Relaxed structures from a DFT study of CCHCHCHCHC adsorbed on Ru(0001)

They can include metastable forms and reference structures, such as a clean host or a free molecule. Learned potentials proposed many of the starting structures, and made any amorphous part.

A slab (C6H4Ru64), relaxed in rev-vdW-DF2 with the first 32 atoms held:
74
Lattice="10.8425 0 0 -5.4212 9.3898 0 0 0 25" pbc="T T F"
Ru 0 1.565 6
Ru 2.711 1.565 6
Ru 5.421 1.565 6
Ru 8.132 1.565 6
Ru -1.355 3.912 6
Ru 1.355 3.912 6
Ru 4.066 3.912 6
Ru 6.777 3.912 6
Ru -2.711 6.26 6
Ru 0 6.26 6
Ru 2.711 6.26 6
Ru 5.421 6.26 6
Ru -4.066 8.607 6
Ru -1.355 8.607 6
Ru 1.355 8.607 6
Ru 4.066 8.607 6
Ru 1.355 0.783 8.138
Ru 4.066 0.783 8.138
Ru 6.777 0.783 8.138
Ru 9.487 0.783 8.138
Ru 0 3.13 8.138
Ru 2.711 3.13 8.138
Ru 5.421 3.13 8.138
Ru 8.132 3.13 8.138
Ru -1.355 5.477 8.138
Ru 1.355 5.477 8.138
Ru 4.066 5.477 8.138
Ru 6.777 5.477 8.138
Ru -2.711 7.825 8.138
Ru 0 7.825 8.138
Ru 2.711 7.825 8.138
Ru 5.421 7.825 8.138
Ru 0.005 1.566 10.268
Ru 2.714 1.573 10.27
Ru 5.428 1.555 10.286
Ru 8.139 1.572 10.271
Ru -1.348 3.905 10.269
Ru 1.362 3.903 10.268
Ru 4.077 3.905 10.272
Ru 6.778 3.907 10.272
Ru -2.7 6.26 10.262
Ru 0.003 6.264 10.271
Ru 2.708 6.258 10.265
Ru 5.427 6.26 10.265
Ru -4.044 8.601 10.272
Ru -1.343 8.591 10.253
Ru 1.359 8.594 10.256
Ru 4.062 8.606 10.271
Ru 1.323 0.802 12.322
Ru 9.524 0.803 12.322
Ru 0.004 3.134 12.326
Ru 2.709 3.155 12.328
Ru 5.425 3.153 12.344
Ru 8.142 3.152 12.327
Ru -1.345 5.447 12.331
Ru 1.344 5.446 12.329
Ru 4.063 5.492 12.331
Ru 6.784 5.493 12.332
Ru 5.426 7.833 12.327
Ru 4.028 0.869 12.386
Ru 6.821 0.871 12.389
Ru -2.767 7.783 12.403
Ru 2.774 7.789 12.398
Ru 0.002 7.806 12.489
C -1.412 8.592 13.644
C 1.42 8.592 13.643
C 3.794 0.156 14.671
C 7.052 0.153 14.674
H 2.748 0.29 14.973
H 8.097 0.286 14.98
C 4.733 0.815 15.519
C 6.112 0.814 15.52
H 6.577 1.449 16.28
H 4.268 1.451 16.278

A slab (C6H4Ru64), relaxed in rev-vdW-DF2 with the first 32 atoms held:
74
Lattice="10.8425 0 0 -5.4212 9.3898 0 0 0 25" pbc="T T F"
Ru 0 1.565 6
Ru 2.711 1.565 6
Ru 5.421 1.565 6
Ru 8.132 1.565 6
Ru -1.355 3.912 6
Ru 1.355 3.912 6
Ru 4.066 3.912 6
Ru 6.777 3.912 6
Ru -2.711 6.26 6
Ru 0 6.26 6
Ru 2.711 6.26 6
Ru 5.421 6.26 6
Ru -4.066 8.607 6
Ru -1.355 8.607 6
Ru 1.355 8.607 6
Ru 4.066 8.607 6
Ru 1.355 0.783 8.138
Ru 4.066 0.783 8.138
Ru 6.777 0.783 8.138
Ru 9.487 0.783 8.138
Ru 0 3.13 8.138
Ru 2.711 3.13 8.138
Ru 5.421 3.13 8.138
Ru 8.132 3.13 8.138
Ru -1.355 5.477 8.138
Ru 1.355 5.477 8.138
Ru 4.066 5.477 8.138
Ru 6.777 5.477 8.138
Ru -2.711 7.825 8.138
Ru 0 7.825 8.138
Ru 2.711 7.825 8.138
Ru 5.421 7.825 8.138
Ru 0.01 1.554 10.272
Ru 2.722 1.554 10.271
Ru 5.421 1.559 10.269
Ru 8.136 1.555 10.271
Ru -1.353 3.909 10.268
Ru 1.351 3.914 10.262
Ru 4.072 3.913 10.26
Ru 6.786 3.915 10.261
Ru -2.698 6.243 10.253
Ru 0.002 6.244 10.257
Ru 2.708 6.258 10.266
Ru 5.441 6.253 10.266
Ru -4.061 8.605 10.277
Ru -1.351 8.604 10.279
Ru 1.359 8.605 10.278
Ru 4.071 8.609 10.27
Ru 1.337 0.818 12.321
Ru 4.073 0.829 12.337
Ru 6.805 0.815 12.321
Ru 9.49 0.781 12.326
Ru -0.007 3.098 12.326
Ru 2.709 3.144 12.322
Ru 5.424 3.145 12.325
Ru 8.14 3.099 12.327
Ru 4.069 5.484 12.324
Ru 2.752 7.848 12.318
Ru 5.385 7.845 12.319
Ru 1.426 5.422 12.394
Ru 6.713 5.417 12.399
Ru -1.353 5.437 12.474
Ru -2.756 7.921 12.462
Ru 0.05 7.925 12.461
C -2.773 6.154 13.658
C 0.071 6.155 13.656
C -2.985 7.244 14.547
C 0.281 7.244 14.547
C -2.081 8.35 14.624
C -0.623 8.351 14.622
H 1.251 7.349 15.047
H -3.955 7.351 15.045
H -2.509 9.251 15.077
H -0.194 9.252 15.075

A slab (C6H4Ru64), relaxed in rev-vdW-DF2 with the first 32 atoms held:
74
Lattice="10.8425 0 0 -5.4212 9.3898 0 0 0 25" pbc="T T F"
Ru 0 1.565 6
Ru 2.711 1.565 6
Ru 5.421 1.565 6
Ru 8.132 1.565 6
Ru -1.355 3.912 6
Ru 1.355 3.912 6
Ru 4.066 3.912 6
Ru 6.777 3.912 6
Ru -2.711 6.26 6
Ru 0 6.26 6
Ru 2.711 6.26 6
Ru 5.421 6.26 6
Ru -4.066 8.607 6
Ru -1.355 8.607 6
Ru 1.355 8.607 6
Ru 4.066 8.607 6
Ru 1.355 0.783 8.138
Ru 4.066 0.783 8.138
Ru 6.777 0.783 8.138
Ru 9.487 0.783 8.138
Ru 0 3.13 8.138
Ru 2.711 3.13 8.138
Ru 5.421 3.13 8.138
Ru 8.132 3.13 8.138
Ru -1.355 5.477 8.138
Ru 1.355 5.477 8.138
Ru 4.066 5.477 8.138
Ru 6.777 5.477 8.138
Ru -2.711 7.825 8.138
Ru 0 7.825 8.138
Ru 2.711 7.825 8.138
Ru 5.421 7.825 8.138
Ru -1.326 3.924 10.2
Ru 6.786 3.921 10.248
Ru 1.351 8.601 10.244
Ru 8.139 1.531 10.251
Ru -0.001 1.576 10.279
Ru 2.715 1.567 10.273
Ru 5.432 1.554 10.278
Ru 1.351 3.901 10.281
Ru 4.059 3.922 10.253
Ru 5.43 6.249 10.278
Ru -2.716 6.26 10.276
Ru 0.01 6.258 10.276
Ru 2.723 6.261 10.281
Ru -4.064 8.603 10.268
Ru -1.343 8.605 10.28
Ru 4.07 8.59 10.278
Ru 9.522 0.709 12.333
Ru 1.346 0.796 12.34
Ru 4.03 0.758 12.338
Ru 2.676 3.133 12.331
Ru 8.1 3.069 12.341
Ru 1.39 5.497 12.332
Ru 4.035 5.494 12.326
Ru 0.01 7.844 12.332
Ru 2.698 7.839 12.328
Ru 5.42 7.833 12.33
Ru -2.711 7.869 12.328
Ru 0.042 3.115 12.436
Ru 5.425 3.145 12.352
Ru -1.371 5.521 12.353
Ru 6.775 0.806 12.457
Ru 6.758 5.509 12.475
C -1.408 3.845 13.618
C 6.849 2.379 13.737
C 6.104 3.277 14.523
C -1.76 4.918 14.476
C 6.445 4.709 14.635
C 7.7 5.385 14.642
H 5.642 5.296 15.094
H -1.015 5.38 15.136
H -3.195 6.38 15.099
H 5.306 2.924 15.189

A slab (C6H4Ru64), relaxed in rev-vdW-DF2 with the first 32 atoms held:
74
Lattice="10.8425 0 0 -5.4212 9.3898 0 0 0 25" pbc="T T F"
Ru 0 1.565 6
Ru 2.711 1.565 6
Ru 5.421 1.565 6
Ru 8.132 1.565 6
Ru -1.355 3.912 6
Ru 1.355 3.912 6
Ru 4.066 3.912 6
Ru 6.777 3.912 6
Ru -2.711 6.26 6
Ru 0 6.26 6
Ru 2.711 6.26 6
Ru 5.421 6.26 6
Ru -4.066 8.607 6
Ru -1.355 8.607 6
Ru 1.355 8.607 6
Ru 4.066 8.607 6
Ru 1.355 0.783 8.138
Ru 4.066 0.783 8.138
Ru 6.777 0.783 8.138
Ru 9.487 0.783 8.138
Ru 0 3.13 8.138
Ru 2.711 3.13 8.138
Ru 5.421 3.13 8.138
Ru 8.132 3.13 8.138
Ru -1.355 5.477 8.138
Ru 1.355 5.477 8.138
Ru 4.066 5.477 8.138
Ru 6.777 5.477 8.138
Ru -2.711 7.825 8.138
Ru 0 7.825 8.138
Ru 2.711 7.825 8.138
Ru 5.421 7.825 8.138
Ru -1.336 3.913 10.223
Ru 4.071 3.913 10.232
Ru 1.37 8.579 10.239
Ru -0.019 1.554 10.279
Ru 2.721 1.567 10.274
Ru 5.414 1.57 10.264
Ru 8.152 1.571 10.277
Ru 1.361 3.923 10.271
Ru 6.779 3.914 10.281
Ru -2.696 6.244 10.27
Ru -0.008 6.258 10.281
Ru 2.734 6.263 10.283
Ru 5.418 6.26 10.277
Ru -4.061 8.599 10.263
Ru -1.345 8.605 10.263
Ru 4.074 8.607 10.264
Ru 6.752 0.735 12.327
Ru 1.361 0.786 12.325
Ru 4.017 0.751 12.329
Ru 2.731 3.132 12.323
Ru 1.399 5.505 12.325
Ru 4.084 5.452 12.331
Ru 6.748 5.535 12.336
Ru -2.684 7.8 12.332
Ru -0.005 7.813 12.324
Ru 2.732 7.797 12.32
Ru 5.444 7.832 12.33
Ru 0.144 3.083 12.356
Ru 5.437 3.139 12.426
Ru -1.346 5.558 12.42
Ru 9.481 0.772 12.506
Ru 8.097 3.124 12.487
C -1.124 3.974 13.594
C 6.666 2.291 13.724
C 6.981 1.135 14.49
C 9.031 3.123 14.487
C 9.428 1.684 14.59
C 8.379 0.732 14.673
H -0.452 1.435 15.048
H 6.217 0.628 15.089
H 3.144 9.153 15.145
H 8.386 3.534 15.276

A slab (C6H4Ru64), relaxed in rev-vdW-DF2 with the first 32 atoms held:
74
Lattice="10.8425 0 0 -5.4212 9.3898 0 0 0 25" pbc="T T F"
Ru 0 1.565 6
Ru 2.711 1.565 6
Ru 5.421 1.565 6
Ru 8.132 1.565 6
Ru -1.355 3.912 6
Ru 1.355 3.912 6
Ru 4.066 3.912 6
Ru 6.777 3.912 6
Ru -2.711 6.26 6
Ru 0 6.26 6
Ru 2.711 6.26 6
Ru 5.421 6.26 6
Ru -4.066 8.607 6
Ru -1.355 8.607 6
Ru 1.355 8.607 6
Ru 4.066 8.607 6
Ru 1.355 0.783 8.138
Ru 4.066 0.783 8.138
Ru 6.777 0.783 8.138
Ru 9.487 0.783 8.138
Ru 0 3.13 8.138
Ru 2.711 3.13 8.138
Ru 5.421 3.13 8.138
Ru 8.132 3.13 8.138
Ru -1.355 5.477 8.138
Ru 1.355 5.477 8.138
Ru 4.066 5.477 8.138
Ru 6.777 5.477 8.138
Ru -2.711 7.825 8.138
Ru 0 7.825 8.138
Ru 2.711 7.825 8.138
Ru 5.421 7.825 8.138
Ru 8.139 1.555 10.244
Ru 0.027 6.269 10.215
Ru 5.424 6.262 10.243
Ru 0.002 1.553 10.266
Ru 2.72 1.562 10.266
Ru 5.43 1.561 10.267
Ru -1.351 3.906 10.265
Ru 1.357 3.919 10.275
Ru 4.073 3.913 10.269
Ru 6.788 3.912 10.28
Ru -2.706 6.258 10.268
Ru 2.707 6.257 10.284
Ru -4.069 8.603 10.267
Ru -1.342 8.595 10.273
Ru 1.355 8.598 10.28
Ru 4.079 8.607 10.275
Ru 1.366 0.788 12.327
Ru 4.073 0.768 12.331
Ru 6.774 0.778 12.329
Ru 9.482 0.79 12.325
Ru 0.028 3.064 12.332
Ru 2.703 3.143 12.332
Ru 5.397 3.11 12.333
Ru 4.062 5.474 12.328
Ru 2.747 7.844 12.334
Ru 5.426 7.811 12.328
Ru -2.744 7.876 12.335
Ru 8.138 3.152 12.416
Ru -1.399 5.448 12.414
Ru 1.408 5.448 12.406
Ru 6.798 5.464 12.415
Ru 0.003 7.885 12.409
C -0.037 6.232 13.648
C -2.646 4.729 13.785
C 0.128 6.356 15.047
C 8.083 4.677 15.183
H 1.039 6.883 15.361
H 7.195 4.157 15.567
C -0.683 5.909 16.088
C -1.902 5.197 16.151
H -0.287 6.159 17.077
H -2.24 5.018 17.175
